Relaxed structures: GaAs/GaAs0.4375Sb0.5625 on GaAs0.75Sb0.25(001)

Each layer is strained to the substrate's lattice, and an alloy is one quasirandom cell.

Bulk GaAs0.4375Sb0.5625, strained in its (001) plane (7 As, 16 Ga and 9 Sb atoms), relaxed in r2SCAN+rVV10:
32
Lattice="8.1544 0 0 0 8.1544 0 0 0 12.0583" pbc="T T T"
Ga 0.025 4.079 0.569
Ga 0.092 0.007 0.652
Ga 4.067 3.961 0.672
Ga 3.973 0.104 0.755
As 1.999 0.047 2.198
Sb 6.142 0.035 2.22
Sb 6.155 4.038 2.214
Sb 2.011 4.051 2.211
Ga 2.035 6.222 3.625
Ga 1.943 1.954 3.742
Ga 6.109 6.114 3.77
Ga 6.233 2.035 3.883
As 0.066 2.02 5.304
Sb 4.036 2.023 5.305
Sb 0.05 6.129 5.291
Sb 4.017 6.133 5.301
Ga 0.091 0.099 6.805
Ga 0.106 3.973 6.782
Ga 3.973 0.001 6.919
Ga 3.959 4.076 6.892
As 1.996 0.029 8.343
Sb 6.145 0.031 8.337
As 1.996 4.045 8.341
Sb 6.143 4.043 8.338
Ga 1.948 6.114 9.7
Ga 2.025 2.036 9.796
Ga 6.235 6.129 9.878
Ga 6.111 2.021 9.977
As 0.041 2.025 11.278
As 4.023 2.013 11.277
As 0.065 6.135 11.275
Sb 4.043 6.128 11.283

A superlattice of the two layers (33 As, 48 Ga and 15 Sb atoms), relaxed in r2SCAN:
96
Lattice="8.1544 0 0 0 8.1544 0 0 0 34.7225" pbc="T T T"
Ga 8.151 0.064 0.731
Ga 0.023 4.005 0.687
Ga 4.084 0.006 0.804
Ga 4.055 4.071 0.757
As 2.023 0.013 2.139
As 6.134 0.015 2.145
As 2.023 4.062 2.132
As 6.131 4.062 2.091
Ga 2.036 2.039 3.53
Ga 6.117 2.05 3.52
Ga 2.019 6.114 3.503
Ga 6.136 6.104 3.489
As 4.079 2.042 4.896
As 8.152 2.043 4.903
As 4.08 6.112 4.862
As 8.151 6.111 4.898
Ga 8.151 -0.001 6.274
Ga 4.077 4.084 6.265
Ga 8.153 4.078 6.281
Ga 4.079 8.147 6.26
As 2.04 8.152 7.649
As 2.041 4.08 7.65
As 6.112 4.079 7.651
As 6.112 8.152 7.651
Ga 2.04 2.041 9.03
Ga 6.114 2.039 9.029
Ga 2.039 6.113 9.032
Ga 6.114 6.115 9.031
As 4.078 2.043 10.411
As 8.152 2.042 10.414
As 4.077 6.112 10.411
As 8.152 6.112 10.409
Ga 4.074 0 11.78
Ga 4.083 4.078 11.799
Ga 8.147 4.082 11.803
Ga 0.002 8.15 11.787
As 2.041 4.082 13.171
As 6.112 4.082 13.202
As 6.111 8.149 13.155
As 2.042 8.15 13.163
Ga 2.036 2.036 14.534
Ga 6.117 2.013 14.549
Ga 2.053 6.118 14.554
Ga 6.104 6.142 14.573
As 0.007 2.018 15.921
As 4.068 2.016 15.92
As 0.011 6.14 15.925
As 4.07 6.134 15.973
Ga 0.065 0.001 17.348
Ga 4.09 4.047 17.29
Ga 8.144 4.08 17.253
Ga 4.006 0.027 17.377
As 2.021 0.031 18.82
Sb 2.023 4.063 18.827
Sb 6.129 0.02 18.901
Sb 6.135 4.051 18.887
Ga 1.973 1.954 20.35
Ga 2.035 6.22 20.258
Ga 6.111 6.11 20.444
Ga 6.22 2.037 20.53
As 0.081 2.019 21.909
Sb 4.034 2.023 21.948
Sb 0.061 6.127 21.93
Sb 4.007 6.131 21.942
Ga 0.095 0.105 23.422
Ga 0.11 3.966 23.399
Ga 3.971 -0.001 23.548
Ga 3.955 4.077 23.524
As 1.994 0.03 24.959
Sb 6.148 0.032 24.953
As 1.992 4.044 24.958
Sb 6.146 4.045 24.952
Ga 1.951 6.115 26.307
Ga 2.024 2.036 26.398
Ga 6.238 6.128 26.493
Ga 6.113 2.024 26.585
As 0.048 2.027 27.875
As 4.015 2.015 27.872
As 0.074 6.136 27.876
Sb 4.038 6.127 27.89
Ga 0.038 4.079 29.219
Ga 0.101 0.01 29.299
Ga 4.048 3.954 29.328
Ga 3.959 0.111 29.406
Sb 6.143 0.043 30.834
Sb 6.156 4.03 30.828
As 1.993 0.056 30.864
Sb 2.004 4.05 30.887
Ga 6.105 6.114 32.35
Ga 2.037 6.232 32.291
Ga 1.925 1.952 32.427
Ga 6.25 2.034 32.492
Sb 4.071 2.017 33.913
Sb 0.01 6.134 33.9
Sb 4.057 6.139 33.915
As 0.025 2.013 33.975
